Relaxed point defects in TeGe2Se (R3m)

Each is one defect in a periodic cell, named by the atoms that it adds and removes. Nearby atoms may have rearranged, and its site needn't be the most stable one. Unless it was free, the lattice is the bulk crystal's, which may come from another functional.

Ge in place of one Te atom (Ge25Se12Te11, charge -2), relaxed in r2SCAN+rVV10:
48
Lattice="-8.0966 2.3373 -7.0538 -2.0242 -8.1805 -7.0538 -10.1208 1.1686 7.0538" pbc="T T T"
Se -10.186 -3.547 -10.457
Ge -10.104 -5.827 -9.213
Ge -6.074 -5.812 -9.182
Ge -12.099 -2.283 -9.204
Ge -8.061 -2.343 -9.184
Te -16.218 -4.694 -7.033
Te -12.162 -4.682 -6.999
Te -8.118 -4.689 -6.979
Te -4.061 -4.683 -7.018
Te -14.195 -1.178 -7.019
Te -10.142 -1.16 -6.999
Te -6.094 -1.183 -7.021
Ge -3.789 -7.096 -5.685
Ge -18.382 -3.598 -5.706
Ge -8.056 0.265 -5.684
Ge -8.028 -7.01 -5.452
Ge -14.139 -3.474 -5.488
Ge -10.081 -3.439 -5.46
Ge -6.012 -3.475 -5.441
Ge -12.101 0.035 -5.442
Se -14.227 -5.871 -3.376
Se -10.163 -5.884 -3.416
Se -6.132 -5.866 -3.4
Se -16.262 -2.386 -3.398
Se -12.195 -2.426 -3.369
Se -8.141 -2.384 -3.397
Se -4.092 -2.369 -3.389
Se -10.176 1.128 -3.433
Se -6.129 1.134 -3.396
Se -14.257 1.167 -3.375
Ge -10.116 -1.186 -2.167
Ge -14.148 -1.15 -2.155
Ge -12.154 2.35 -2.171
Ge -8.038 -4.636 -2.127
Ge -5.992 -1.152 -2.142
Ge -12.102 -4.859 -2.045
Ge -1.776 -1.029 -1.973
Ge -16.334 2.474 -2.024
Te -10.157 -3.52 0.019
Te -12.165 -0.008 0.032
Te -8.114 -0.01 0.051
Te -4.048 -0.021 0.061
Ge -12.116 -2.31 1.543
Ge -14.14 1.192 1.543
Ge -8.07 -2.319 1.557
Ge -10.076 1.202 1.562
Se -10.16 -1.216 3.686
Ge -10.121 1.168 6.939
